Relaxed structures from a DFT study of the reaction Hf* + 2 B(CH3)3(g) → [2 B in Hf's place, with 2 CH3 adsorbed]* + Hf(CH3)4(g) at a top Hf atom (originally bonded to 6 O) on bare monoclinic HfO2(-111)

They can include metastable forms and reference structures, such as a clean host or a free molecule. Learned potentials proposed many of the starting structures, and made any amorphous part.

A slab (B2C2H6Hf35O72), relaxed in r2SCAN+rVV10 with the first 36 atoms held:
117
Lattice="11.8704 0 0 -4.9449 11.0328 0 0 0 27.5" pbc="T T F"
O 7.925 3.174 6
O 2.319 6.852 6
O -3.286 10.529 6
O 10.59 0.415 6.448
O 4.985 4.093 6.448
O -0.62 7.771 6.448
O 4.385 0.5 6.553
O -1.22 4.177 6.553
O 5.045 7.855 6.553
O 8.164 0.628 6.949
Hf 9.442 2.306 6.904
O 2.559 4.306 6.949
Hf 3.837 5.984 6.904
O -3.046 7.983 6.949
Hf -1.768 9.662 6.904
O 1.771 1.988 7.136
O 8.036 5.665 7.136
O 2.431 9.343 7.136
Hf 3.791 2.556 7.16
Hf -1.815 6.234 7.16
Hf 4.451 9.911 7.16
Hf 6.25 0.095 7.445
Hf 0.579 0.316 7.425
Hf 0.645 3.773 7.445
Hf 6.844 3.994 7.425
Hf 6.91 7.45 7.445
Hf 1.239 7.671 7.425
O 5.826 2.099 7.943
O 0.221 5.776 7.943
O 6.486 9.454 7.943
O -0.571 2.208 8.154
O 5.695 5.886 8.154
O 0.089 9.564 8.154
O 8.513 3.061 8.492
O 2.908 6.738 8.492
O -2.697 10.416 8.492
O 3.724 2.869 9.134
O -1.859 6.573 9.117
O 4.397 10.26 9.131
O 6.635 0.168 9.493
O 1.034 3.853 9.501
O 7.288 7.547 9.489
O 0.224 0.288 9.729
O 6.488 3.935 9.748
O 0.887 7.619 9.724
Hf 5.495 2.02 10.033
Hf -0.128 5.704 10.042
Hf 6.143 9.386 10.022
O 4.225 0.43 10.242
O -1.403 4.108 10.181
O 4.886 7.782 10.217
Hf -0.306 2.275 10.296
Hf 5.997 5.917 10.282
Hf 0.376 9.587 10.268
Hf 8.529 3.553 10.547
Hf 2.937 7.219 10.483
O -1.576 9.038 10.536
Hf -2.671 10.88 10.472
O 4.04 5.352 10.554
O 9.666 1.679 10.67
Hf 2.784 3.776 10.731
Hf -2.84 7.439 10.711
Hf 8.366 0.071 10.759
O 8.046 5.538 10.998
O 2.422 9.191 11.044
O 1.747 1.822 11.083
O 7.204 1.875 11.28
O 1.63 5.605 11.262
O -3.994 9.304 11.254
O 4.538 2.917 11.637
O -1.095 6.596 11.621
O 5.166 10.204 11.641
O -0.148 2.939 12.324
O 6 6.308 12.312
O 0.362 9.933 12.307
O 8.624 3.582 12.638
O 3.195 7.234 12.602
O -2.378 10.903 12.608
O 2.47 3.68 12.817
O -3.221 7.389 12.761
O 3.093 11.01 12.834
Hf 1.494 1.699 13.242
Hf 7.555 2.026 13.347
Hf 2.033 5.698 13.318
Hf -3.617 9.342 13.308
Hf 7.712 5.434 13.418
Hf 2.05 9.089 13.363
B -0.039 3.633 13.544
O 0.196 0.139 13.603
Hf 4.461 3.204 13.617
O 0.048 5.012 13.62
Hf -1.212 6.913 13.613
Hf 5.113 10.461 13.616
O 5.639 1.423 13.687
O 6.437 3.749 13.846
O 0.891 7.374 13.79
O 6.36 8.798 13.833
Hf 5.079 7.078 13.895
Hf -0.538 10.78 13.867
O 3.849 5.286 14.242
O -1.771 8.951 14.22
O 3.25 1.654 14.335
O 3.915 8.96 14.332
O -2.446 5.683 14.441
O 9.25 1.268 14.524
O 0.402 2.836 14.553
O 6.562 6.262 14.824
O 0.99 9.955 14.783
B 9.682 1.646 15.782
H 9.648 3.822 15.946
H 5.982 10.767 16.088
H 8.061 3.142 16.18
C 9.124 2.971 16.398
C 10.669 0.694 16.558
H -0.257 1.224 16.717
H 10.267 0.456 17.546
H 9.25 3.044 17.479

A slab (B2C2H6Hf35O72), relaxed in r2SCAN+rVV10 with the first 36 atoms held:
117
Lattice="11.8704 0 0 -4.9449 11.0328 0 0 0 27.5" pbc="T T F"
O 7.925 3.174 6
O 2.319 6.852 6
O -3.286 10.529 6
O 10.59 0.415 6.448
O 4.985 4.093 6.448
O -0.62 7.771 6.448
O 4.385 0.5 6.553
O -1.22 4.177 6.553
O 5.045 7.855 6.553
O 8.164 0.628 6.949
Hf 9.442 2.306 6.904
O 2.559 4.306 6.949
Hf 3.837 5.984 6.904
O -3.046 7.983 6.949
Hf -1.768 9.662 6.904
O 1.771 1.988 7.136
O 8.036 5.665 7.136
O 2.431 9.343 7.136
Hf 3.791 2.556 7.16
Hf -1.815 6.234 7.16
Hf 4.451 9.911 7.16
Hf 6.25 0.095 7.445
Hf 0.579 0.316 7.425
Hf 0.645 3.773 7.445
Hf 6.844 3.994 7.425
Hf 6.91 7.45 7.445
Hf 1.239 7.671 7.425
O 5.826 2.099 7.943
O 0.221 5.776 7.943
O 6.486 9.454 7.943
O -0.571 2.208 8.154
O 5.695 5.886 8.154
O 0.089 9.564 8.154
O 8.513 3.061 8.492
O 2.908 6.738 8.492
O -2.697 10.416 8.492
O 3.755 2.904 9.126
O -1.872 6.546 9.142
O 4.385 10.213 9.131
O 6.638 0.166 9.49
O 1.029 3.876 9.513
O 7.283 7.542 9.501
O 0.24 0.268 9.742
O 6.488 3.942 9.73
O 0.867 7.597 9.73
Hf 5.503 2.02 10.037
Hf 6.133 9.402 10.041
Hf -0.131 5.684 10.054
O 4.226 0.426 10.193
Hf -0.28 2.238 10.346
O -1.386 4.096 10.26
Hf 5.956 5.917 10.252
O 4.878 7.78 10.275
Hf 0.377 9.587 10.259
O 9.619 1.662 10.528
Hf 8.545 3.496 10.503
O 4.023 5.358 10.55
Hf 2.911 7.197 10.491
Hf -2.664 10.909 10.49
O -1.568 9.017 10.574
Hf 8.366 0.082 10.738
Hf 2.774 3.751 10.733
Hf -2.84 7.451 10.72
O 1.87 1.849 11.015
O 7.991 5.526 11.017
O 2.398 9.155 11.033
O 7.228 1.906 11.275
O 1.594 5.606 11.324
O -4.001 9.292 11.274
O 4.557 2.913 11.645
O -1.121 6.514 11.71
O 5.189 10.28 11.655
O -0.242 2.417 12.297
O 0.366 10.072 12.262
O 5.939 6.238 12.358
O 8.679 3.634 12.628
O 3.225 7.217 12.647
O -2.437 10.925 12.629
O 2.479 3.73 12.82
O -3.222 7.352 12.768
O 3.021 10.981 12.762
Hf 7.667 5.334 13.143
Hf 1.313 1.79 13.314
Hf 2.023 9.152 13.317
Hf -3.649 9.369 13.313
Hf 7.662 1.986 13.399
Hf 2.005 5.661 13.378
O 0.813 7.449 13.525
Hf 4.479 3.19 13.616
Hf -1.194 6.978 13.656
Hf 5.068 10.589 13.66
O 5.709 1.455 13.763
O 6.463 3.813 13.832
O 6.333 8.741 13.803
Hf -0.545 10.873 13.834
O 0.219 0.088 13.859
Hf 4.981 7.165 13.855
O -1.762 8.912 14.194
O 3.305 1.674 14.294
O 0.083 5.228 14.293
O 3.848 5.366 14.321
O 3.897 8.988 14.315
O 9.215 1.253 14.416
O 9.052 5.919 14.734
O 0.788 3.013 14.813
O 0.936 9.937 14.752
O 6.756 6.331 14.897
B -0.054 4.032 15.062
B 7.993 6.48 15.479
H 9.885 3.44 15.876
C -1.087 3.948 16.241
H -1.393 4.909 16.654
C 8.247 7.204 16.841
H -2.681 7.757 16.85
H -0.686 3.319 17.038
H 7.437 7.878 17.12
H 8.326 6.45 17.633

A slab (B2C2H6Hf35O72), relaxed in r2SCAN+rVV10 with the first 36 atoms held:
117
Lattice="11.8704 0 0 -4.9449 11.0328 0 0 0 27.5" pbc="T T F"
O 7.925 3.174 6
O 2.319 6.852 6
O -3.286 10.529 6
O 10.59 0.415 6.448
O 4.985 4.093 6.448
O -0.62 7.771 6.448
O 4.385 0.5 6.553
O -1.22 4.177 6.553
O 5.045 7.855 6.553
O 8.164 0.628 6.949
Hf 9.442 2.306 6.904
O 2.559 4.306 6.949
Hf 3.837 5.984 6.904
O -3.046 7.983 6.949
Hf -1.768 9.662 6.904
O 1.771 1.988 7.136
O 8.036 5.665 7.136
O 2.431 9.343 7.136
Hf 3.791 2.556 7.16
Hf -1.815 6.234 7.16
Hf 4.451 9.911 7.16
Hf 6.25 0.095 7.445
Hf 0.579 0.316 7.425
Hf 0.645 3.773 7.445
Hf 6.844 3.994 7.425
Hf 6.91 7.45 7.445
Hf 1.239 7.671 7.425
O 5.826 2.099 7.943
O 0.221 5.776 7.943
O 6.486 9.454 7.943
O -0.571 2.208 8.154
O 5.695 5.886 8.154
O 0.089 9.564 8.154
O 8.513 3.061 8.492
O 2.908 6.738 8.492
O -2.697 10.416 8.492
O 3.729 2.866 9.134
O -1.869 6.563 9.126
O 4.399 10.257 9.124
O 6.628 0.168 9.49
O 1.037 3.853 9.502
O 7.287 7.549 9.489
O 0.231 0.285 9.738
O 6.485 3.938 9.741
O 0.875 7.608 9.715
Hf 5.509 2.016 10.038
Hf -0.121 5.7 10.035
Hf 6.13 9.398 10.037
O 4.222 0.428 10.241
O -1.399 4.115 10.2
O 4.883 7.783 10.225
Hf -0.301 2.275 10.302
Hf 5.984 5.919 10.26
Hf 0.375 9.582 10.261
Hf 8.527 3.544 10.55
O 4.039 5.347 10.549
Hf 2.929 7.215 10.479
O -1.585 9.028 10.531
Hf -2.666 10.873 10.481
Hf 8.365 0.081 10.744
O 9.672 1.691 10.657
Hf 2.79 3.766 10.731
Hf -2.849 7.434 10.721
O 8.013 5.543 11.006
O 2.416 9.174 11.001
O 1.754 1.818 11.091
O 7.234 1.892 11.263
O 1.63 5.604 11.265
O -4 9.275 11.278
O 4.548 2.904 11.639
O -1.077 6.621 11.627
O 5.166 10.248 11.64
O -0.139 2.931 12.337
O 5.968 6.298 12.312
O 0.356 9.934 12.29
O 8.627 3.637 12.643
O 3.197 7.238 12.61
O -2.375 10.884 12.616
O 2.49 3.69 12.812
O -3.197 7.332 12.802
O 3.007 10.96 12.763
Hf 1.496 1.688 13.254
Hf 7.596 5.408 13.331
Hf 2.047 5.685 13.32
Hf 2.069 9.109 13.341
Hf -3.638 9.33 13.32
Hf 7.649 1.986 13.391
B -0.024 3.633 13.548
O 0.215 0.136 13.63
Hf 4.483 3.186 13.618
O 0.01 5.024 13.617
Hf -1.144 6.966 13.586
Hf 5.058 10.573 13.643
O 5.674 1.417 13.727
O 0.875 7.38 13.733
O 6.436 3.756 13.84
Hf 5.066 7.136 13.903
O 6.359 8.807 13.857
Hf -0.513 10.798 13.854
O -1.745 8.912 14.201
O 3.264 1.647 14.326
O 3.844 5.307 14.257
O 3.905 8.992 14.333
O 9.244 1.264 14.366
O 0.471 2.881 14.561
O -2.471 5.69 14.579
O 6.564 6.271 14.797
O 0.982 9.92 14.771
B -2.121 5.208 15.824
H 9.306 3.098 15.974
H -0.416 6.746 16.09
H 7.868 4.101 16.218
C 8.938 4.026 16.437
C -0.867 5.847 16.539
H -0.077 5.089 16.591
H 9.064 3.912 17.514
H -1.108 6.118 17.57

A slab (B2C2H6Hf35O72), relaxed in r2SCAN+rVV10 with the first 36 atoms held:
117
Lattice="11.8704 0 0 -4.9449 11.0328 0 0 0 27.5" pbc="T T F"
O 7.925 3.174 6
O 2.319 6.852 6
O -3.286 10.529 6
O 10.59 0.415 6.448
O 4.985 4.093 6.448
O -0.62 7.771 6.448
O 4.385 0.5 6.553
O -1.22 4.177 6.553
O 5.045 7.855 6.553
O 8.164 0.628 6.949
Hf 9.442 2.306 6.904
O 2.559 4.306 6.949
Hf 3.837 5.984 6.904
O -3.046 7.983 6.949
Hf -1.768 9.662 6.904
O 1.771 1.988 7.136
O 8.036 5.665 7.136
O 2.431 9.343 7.136
Hf 3.791 2.556 7.16
Hf -1.815 6.234 7.16
Hf 4.451 9.911 7.16
Hf 6.25 0.095 7.445
Hf 0.579 0.316 7.425
Hf 0.645 3.773 7.445
Hf 6.844 3.994 7.425
Hf 6.91 7.45 7.445
Hf 1.239 7.671 7.425
O 5.826 2.099 7.943
O 0.221 5.776 7.943
O 6.486 9.454 7.943
O -0.571 2.208 8.154
O 5.695 5.886 8.154
O 0.089 9.564 8.154
O 8.513 3.061 8.492
O 2.908 6.738 8.492
O -2.697 10.416 8.492
O 3.717 2.911 9.14
O -1.861 6.571 9.113
O 4.401 10.251 9.128
O 6.637 0.185 9.494
O 1.03 3.833 9.509
O 7.299 7.554 9.487
O 0.237 0.287 9.713
O 0.888 7.628 9.731
O 6.484 3.942 9.753
Hf 5.463 2.04 10.024
Hf -0.091 5.705 10.043
Hf 6.149 9.367 10.012
O 4.205 0.438 10.151
O 4.885 7.783 10.208
Hf -0.334 2.239 10.292
O -1.361 4.082 10.258
Hf 5.988 5.932 10.294
Hf 0.394 9.597 10.283
Hf -2.658 10.883 10.442
Hf 8.534 3.566 10.519
Hf 2.922 7.199 10.522
O 9.62 1.675 10.571
O 4.055 5.344 10.574
O -1.551 9.045 10.605
Hf 8.358 0.069 10.742
Hf -2.834 7.431 10.71
Hf 2.753 3.822 10.783
O 8.053 5.55 10.994
O 2.454 9.194 11.031
O 1.724 1.85 11.081
O 7.192 1.905 11.28
O 1.628 5.597 11.265
O -3.975 9.321 11.26
O -1.134 6.527 11.583
O 5.216 10.258 11.605
O 4.466 2.865 11.662
O 0.467 10.213 12.248
O 6.065 6.367 12.302
O -0.365 2.404 12.52
O 8.735 3.613 12.587
O 3.317 7.241 12.605
O -2.348 10.976 12.563
O -3.154 7.404 12.799
O 3.106 11.019 12.838
O 2.316 3.681 12.909
O 0.857 7.579 13.089
Hf 1.593 1.67 13.153
Hf 7.626 2.043 13.272
Hf 2.159 9.122 13.326
Hf -3.564 9.379 13.312
Hf 7.757 5.469 13.355
Hf 2.056 5.804 13.524
Hf -1.078 7.091 13.507
B 10.617 2.551 13.61
Hf 4.514 3.225 13.621
Hf 5.214 10.497 13.552
O 6.512 3.792 13.661
O 6.43 8.806 13.745
O 0.354 0.16 13.857
O 5.754 1.482 13.907
O 9.679 1.522 13.862
Hf 5.085 7.087 13.915
Hf -0.429 10.841 13.873
O 4.063 5.167 14.051
O 0.133 5.506 14.22
O -1.694 9.036 14.179
O 3.264 1.667 14.338
O -2.208 5.57 14.334
O 4.028 9.063 14.296
O -1.033 3.409 14.604
O 6.666 6.279 14.784
O 1.018 9.877 14.76
B -1.008 4.806 14.945
C 2.518 6.868 15.52
H 3.523 7.041 15.939
H 1.912 7.712 15.863
H 2.161 5.993 16.094
C -0.929 5.048 16.521
H -0.85 6.11 16.78
H -0.06 4.546 16.96
H -1.818 4.659 17.026

A slab (B2C2H6Hf35O72), relaxed in r2SCAN+rVV10 with the first 36 atoms held:
117
Lattice="11.8704 0 0 -4.9449 11.0328 0 0 0 27.5" pbc="T T F"
O 7.925 3.174 6
O 2.319 6.852 6
O -3.286 10.529 6
O 10.59 0.415 6.448
O 4.985 4.093 6.448
O -0.62 7.771 6.448
O 4.385 0.5 6.553
O -1.22 4.177 6.553
O 5.045 7.855 6.553
O 8.164 0.628 6.949
Hf 9.442 2.306 6.904
O 2.559 4.306 6.949
Hf 3.837 5.984 6.904
O -3.046 7.983 6.949
Hf -1.768 9.662 6.904
O 1.771 1.988 7.136
O 8.036 5.665 7.136
O 2.431 9.343 7.136
Hf 3.791 2.556 7.16
Hf -1.815 6.234 7.16
Hf 4.451 9.911 7.16
Hf 6.25 0.095 7.445
Hf 0.579 0.316 7.425
Hf 0.645 3.773 7.445
Hf 6.844 3.994 7.425
Hf 6.91 7.45 7.445
Hf 1.239 7.671 7.425
O 5.826 2.099 7.943
O 0.221 5.776 7.943
O 6.486 9.454 7.943
O -0.571 2.208 8.154
O 5.695 5.886 8.154
O 0.089 9.564 8.154
O 8.513 3.061 8.492
O 2.908 6.738 8.492
O -2.697 10.416 8.492
O 3.744 2.916 9.132
O -1.868 6.559 9.129
O 4.391 10.229 9.137
O 6.644 0.172 9.491
O 1.024 3.86 9.517
O 7.287 7.551 9.492
O 0.24 0.266 9.739
O 0.897 7.617 9.74
O 6.485 3.94 9.754
Hf 5.482 2.03 10.04
Hf -0.13 5.694 10.041
Hf 6.145 9.389 10.028
O 4.23 0.427 10.183
Hf -0.318 2.236 10.348
O -1.383 4.1 10.292
Hf 5.991 5.92 10.277
O 4.885 7.784 10.266
Hf 0.39 9.592 10.269
Hf -2.65 10.857 10.44
O 9.595 1.68 10.546
Hf 8.524 3.545 10.537
Hf 2.932 7.206 10.517
O 4.029 5.359 10.561
O -1.556 9.024 10.563
Hf 2.77 3.786 10.736
Hf -2.846 7.425 10.735
Hf 8.367 0.09 10.75
O 1.896 1.817 10.988
O 8.041 5.558 11.001
O 2.43 9.19 11.069
O 7.175 1.879 11.303
O 1.59 5.591 11.314
O -3.984 9.282 11.275
O -1.088 6.586 11.639
O 5.205 10.274 11.64
O 4.504 2.926 11.671
O -0.213 2.292 12.316
O 5.996 6.246 12.323
O 0.392 10.085 12.274
O 8.573 3.616 12.613
O 3.204 7.206 12.639
O -2.41 10.925 12.575
O 8.072 0.017 12.842
O -3.201 7.369 12.825
O 2.324 3.652 12.855
Hf 1.49 1.652 13.06
Hf 2.097 9.152 13.319
Hf -3.621 9.36 13.33
Hf 7.579 2.046 13.362
Hf 7.697 5.432 13.395
Hf 1.923 5.669 13.376
O 0.874 7.514 13.517
Hf 4.438 3.225 13.647
Hf -1.138 7.049 13.584
Hf 5.149 10.504 13.615
O 6.34 8.78 13.721
O 5.658 1.471 13.774
O 0.286 0.107 13.875
O 6.435 3.778 13.868
Hf 5.059 7.086 13.873
Hf -0.507 10.838 13.87
O 0.047 5.291 14.197
O 3.791 5.263 14.244
O -1.747 9.007 14.21
O 3.224 1.683 14.329
O 3.942 9.003 14.32
O -2.293 5.621 14.444
O 9.344 1.344 14.5
O -1.46 3.404 14.727
O 6.58 6.288 14.805
O 0.999 9.964 14.76
B -1.137 4.761 15.031
B 10.252 2.176 15.2
C 10.985 1.593 16.47
H 0.17 1.874 16.505
H 10.919 0.507 16.573
C -0.916 5.112 16.578
H -0.718 6.178 16.743
H -0.064 4.566 16.996
H -1.795 4.861 17.179
H 10.532 2.024 17.37

A slab (B2C2H6Hf35O72), relaxed in r2SCAN+rVV10 with the first 36 atoms held:
117
Lattice="11.8704 0 0 -4.9449 11.0328 0 0 0 27.5" pbc="T T F"
O 7.925 3.174 6
O 2.319 6.852 6
O -3.286 10.529 6
O 10.59 0.415 6.448
O 4.985 4.093 6.448
O -0.62 7.771 6.448
O 4.385 0.5 6.553
O -1.22 4.177 6.553
O 5.045 7.855 6.553
O 8.164 0.628 6.949
Hf 9.442 2.306 6.904
O 2.559 4.306 6.949
Hf 3.837 5.984 6.904
O -3.046 7.983 6.949
Hf -1.768 9.662 6.904
O 1.771 1.988 7.136
O 8.036 5.665 7.136
O 2.431 9.343 7.136
Hf 3.791 2.556 7.16
Hf -1.815 6.234 7.16
Hf 4.451 9.911 7.16
Hf 6.25 0.095 7.445
Hf 0.579 0.316 7.425
Hf 0.645 3.773 7.445
Hf 6.844 3.994 7.425
Hf 6.91 7.45 7.445
Hf 1.239 7.671 7.425
O 5.826 2.099 7.943
O 0.221 5.776 7.943
O 6.486 9.454 7.943
O -0.571 2.208 8.154
O 5.695 5.886 8.154
O 0.089 9.564 8.154
O 8.513 3.061 8.492
O 2.908 6.738 8.492
O -2.697 10.416 8.492
O 3.719 2.876 9.125
O -1.859 6.564 9.115
O 4.387 10.277 9.141
O 6.642 0.148 9.495
O 1.026 3.843 9.498
O 7.289 7.545 9.489
O 0.23 0.29 9.714
O 0.909 7.643 9.73
O 6.479 3.933 9.762
Hf 5.512 2.011 10.037
Hf -0.131 5.707 10.039
Hf 6.121 9.403 10.037
O 4.226 0.429 10.231
O -1.386 4.105 10.249
O 4.883 7.785 10.195
Hf -0.313 2.266 10.273
Hf 6.005 5.92 10.28
Hf 0.392 9.603 10.276
Hf -2.661 10.862 10.442
Hf 2.946 7.239 10.478
O -1.57 9.04 10.525
Hf 8.514 3.529 10.575
O 4.043 5.358 10.56
O 9.679 1.691 10.658
Hf 2.792 3.786 10.705
Hf -2.842 7.439 10.699
Hf 8.396 0.086 10.833
O 8.054 5.532 10.994
O 1.732 1.815 11.067
O 2.438 9.221 11.118
O 1.632 5.603 11.23
O 7.202 1.854 11.255
O -3.98 9.307 11.25
O 4.469 2.89 11.624
O -1.084 6.623 11.607
O 5.185 10.22 11.647
O 6.015 6.349 12.295
O 0.365 9.937 12.326
O -0.167 2.819 12.448
O 3.191 7.209 12.571
O -2.342 10.923 12.578
O 8.601 3.575 12.658
O 2.392 3.657 12.826
O -3.212 7.376 12.751
O 8.151 0.074 12.987
Hf 1.546 1.61 13.15
Hf 2.017 5.712 13.276
Hf -3.609 9.324 13.298
Hf 7.719 5.432 13.397
Hf 2.072 9.089 13.384
Hf 7.434 2.091 13.458
B -0.137 3.645 13.546
O 0.031 5.004 13.508
O 0.265 0.117 13.596
Hf 4.383 3.215 13.604
Hf -1.219 6.922 13.601
O 5.516 1.443 13.684
O 6.301 3.833 13.686
Hf 5.16 10.368 13.74
O 0.897 7.373 13.801
Hf 5.079 7.028 13.903
O 6.414 8.736 13.867
Hf -0.532 10.762 13.894
O 3.801 5.275 14.233
O -1.773 8.952 14.211
O 3.915 8.838 14.324
O 3.138 1.661 14.384
O -2.423 5.676 14.427
O 6.566 6.214 14.824
O 1 9.956 14.795
C 0.008 2.994 15
H 0.036 1.908 15.151
O 8.212 2.004 15.241
O 9.948 0.443 15.346
H -0.96 3.279 15.441
H 0.763 3.48 15.622
B 9.099 1.294 15.999
C 9.181 1.46 17.559
H 10.159 1.861 17.845
H 8.413 2.12 17.961
H 9.105 0.488 18.054

A slab (B2C2H6Hf35O72), relaxed in r2SCAN+rVV10 with the first 36 atoms held:
117
Lattice="11.8704 0 0 -4.9449 11.0328 0 0 0 27.5" pbc="T T F"
O 7.925 3.174 6
O 2.319 6.852 6
O -3.286 10.529 6
O 10.59 0.415 6.448
O 4.985 4.093 6.448
O -0.62 7.771 6.448
O 4.385 0.5 6.553
O -1.22 4.177 6.553
O 5.045 7.855 6.553
O 8.164 0.628 6.949
Hf 9.442 2.306 6.904
O 2.559 4.306 6.949
Hf 3.837 5.984 6.904
O -3.046 7.983 6.949
Hf -1.768 9.662 6.904
O 1.771 1.988 7.136
O 8.036 5.665 7.136
O 2.431 9.343 7.136
Hf 3.791 2.556 7.16
Hf -1.815 6.234 7.16
Hf 4.451 9.911 7.16
Hf 6.25 0.095 7.445
Hf 0.579 0.316 7.425
Hf 0.645 3.773 7.445
Hf 6.844 3.994 7.425
Hf 6.91 7.45 7.445
Hf 1.239 7.671 7.425
O 5.826 2.099 7.943
O 0.221 5.776 7.943
O 6.486 9.454 7.943
O -0.571 2.208 8.154
O 5.695 5.886 8.154
O 0.089 9.564 8.154
O 8.513 3.061 8.492
O 2.908 6.738 8.492
O -2.697 10.416 8.492
O 3.731 2.875 9.136
O -1.871 6.559 9.121
O 4.394 10.248 9.125
O 6.628 0.162 9.486
O 1.041 3.858 9.506
O 7.285 7.539 9.496
O 0.232 0.295 9.732
O 6.492 3.948 9.74
O 0.872 7.608 9.713
Hf 5.511 2.017 10.035
Hf -0.129 5.702 10.044
Hf 6.132 9.402 10.037
O 4.226 0.434 10.242
O -1.398 4.107 10.187
O 4.886 7.783 10.242
Hf -0.298 2.28 10.306
Hf 5.989 5.924 10.291
Hf 0.375 9.585 10.26
Hf 8.529 3.528 10.525
Hf 2.926 7.215 10.47
O -1.584 9.037 10.523
Hf -2.671 10.885 10.477
O 9.673 1.681 10.645
O 4.045 5.355 10.56
Hf 8.362 0.077 10.745
Hf 2.793 3.772 10.738
Hf -2.841 7.455 10.709
O 8.033 5.528 11.038
O 2.403 9.168 11.008
O 1.76 1.83 11.089
O 7.231 1.885 11.253
O 1.635 5.613 11.272
O -4.002 9.306 11.259
O 4.568 2.921 11.637
O -1.102 6.599 11.624
O 5.165 10.241 11.645
O -0.135 2.936 12.341
O 0.337 9.934 12.295
O 6 6.312 12.359
O 8.65 3.587 12.607
O 3.219 7.238 12.604
O -2.38 10.895 12.61
O 2.516 3.696 12.825
O -3.233 7.385 12.754
O 3.001 10.961 12.76
Hf 1.5 1.696 13.254
Hf 7.784 5.353 13.286
Hf 2.037 5.687 13.331
Hf 2.019 9.106 13.346
Hf -3.647 9.341 13.319
Hf 7.65 1.971 13.397
O 0.201 0.136 13.614
Hf 4.522 3.19 13.612
B -0.019 3.631 13.565
O 0.05 5.015 13.629
Hf -1.218 6.918 13.611
Hf 5.054 10.582 13.645
O 5.673 1.422 13.713
Hf 4.985 7.177 13.837
O 0.885 7.367 13.759
O 6.487 3.773 13.877
O 6.354 8.778 13.909
Hf -0.545 10.798 13.86
O -1.79 8.939 14.222
O 3.279 1.654 14.321
O 3.875 5.348 14.267
O 3.888 8.991 14.301
O 9.231 1.249 14.383
O -2.475 5.665 14.409
O 0.481 2.861 14.563
O 0.966 9.94 14.776
O 6.582 6.246 14.891
B 6.443 6.13 16.242
H 4.657 7.615 16.314
H 8.167 4.722 16.515
C 5.248 6.917 16.929
C 7.41 5.246 17.099
H 4.536 6.21 17.366
H 6.844 4.515 17.686
H 7.931 5.864 17.838
H 5.621 7.523 17.76

A slab (B2C2H6Hf35O72), relaxed in r2SCAN+rVV10 with the first 36 atoms held:
117
Lattice="11.8704 0 0 -4.9449 11.0328 0 0 0 27.5" pbc="T T F"
O 7.925 3.174 6
O 2.319 6.852 6
O -3.286 10.529 6
O 10.59 0.415 6.448
O 4.985 4.093 6.448
O -0.62 7.771 6.448
O 4.385 0.5 6.553
O -1.22 4.177 6.553
O 5.045 7.855 6.553
O 8.164 0.628 6.949
Hf 9.442 2.306 6.904
O 2.559 4.306 6.949
Hf 3.837 5.984 6.904
O -3.046 7.983 6.949
Hf -1.768 9.662 6.904
O 1.771 1.988 7.136
O 8.036 5.665 7.136
O 2.431 9.343 7.136
Hf 3.791 2.556 7.16
Hf -1.815 6.234 7.16
Hf 4.451 9.911 7.16
Hf 6.25 0.095 7.445
Hf 0.579 0.316 7.425
Hf 0.645 3.773 7.445
Hf 6.844 3.994 7.425
Hf 6.91 7.45 7.445
Hf 1.239 7.671 7.425
O 5.826 2.099 7.943
O 0.221 5.776 7.943
O 6.486 9.454 7.943
O -0.571 2.208 8.154
O 5.695 5.886 8.154
O 0.089 9.564 8.154
O 8.513 3.061 8.492
O 2.908 6.738 8.492
O -2.697 10.416 8.492
O 3.718 2.876 9.124
O -1.859 6.564 9.115
O 4.388 10.277 9.141
O 6.642 0.147 9.495
O 1.026 3.843 9.498
O 7.29 7.545 9.49
O 0.23 0.29 9.714
O 0.909 7.643 9.731
O 6.479 3.933 9.761
Hf 5.511 2.012 10.037
Hf -0.131 5.707 10.04
Hf 6.122 9.403 10.037
O 4.226 0.429 10.232
O -1.386 4.105 10.25
O 4.883 7.785 10.195
Hf -0.313 2.266 10.274
Hf 6.005 5.92 10.28
Hf 0.392 9.602 10.277
Hf -2.661 10.862 10.442
Hf 2.947 7.239 10.479
O -1.57 9.04 10.525
Hf 8.514 3.529 10.574
O 4.043 5.358 10.56
O 9.679 1.691 10.658
Hf 2.792 3.787 10.705
Hf -2.842 7.439 10.699
Hf 8.395 0.086 10.832
O 8.053 5.532 10.995
O 1.731 1.815 11.068
O 2.438 9.221 11.117
O 1.632 5.603 11.231
O 7.202 1.855 11.252
O -3.98 9.307 11.25
O 4.469 2.891 11.622
O -1.084 6.623 11.608
O 5.186 10.22 11.647
O 6.014 6.35 12.295
O 0.365 9.935 12.326
O -0.167 2.819 12.45
O 3.191 7.21 12.571
O -2.341 10.924 12.578
O 8.601 3.575 12.657
O 2.393 3.658 12.826
O -3.212 7.376 12.75
O 8.151 0.074 12.985
Hf 1.545 1.61 13.151
Hf 2.017 5.712 13.277
Hf -3.609 9.323 13.299
Hf 7.718 5.432 13.397
Hf 2.072 9.091 13.384
Hf 7.433 2.09 13.456
B -0.136 3.644 13.55
O 0.032 5.004 13.512
O 0.265 0.117 13.596
Hf 4.382 3.215 13.603
Hf -1.218 6.922 13.602
O 5.514 1.443 13.678
O 6.3 3.833 13.682
Hf 5.161 10.367 13.738
O 0.898 7.374 13.802
Hf 5.079 7.027 13.904
O 6.416 8.735 13.869
Hf -0.532 10.763 13.894
O 3.8 5.275 14.235
O -1.773 8.951 14.212
O 3.916 8.839 14.325
O 3.139 1.661 14.385
O -2.423 5.677 14.428
O 6.566 6.211 14.825
O 1.004 9.962 14.796
C 0.018 2.99 15.001
H 0.025 1.903 15.147
O 8.209 2.002 15.236
O 9.95 0.446 15.344
H -0.931 3.296 15.467
H 0.798 3.456 15.608
B 9.104 1.3 15.994
C 9.146 1.472 17.553
H 8.895 2.489 17.859
H 8.388 0.819 17.999
H 10.104 1.187 17.988
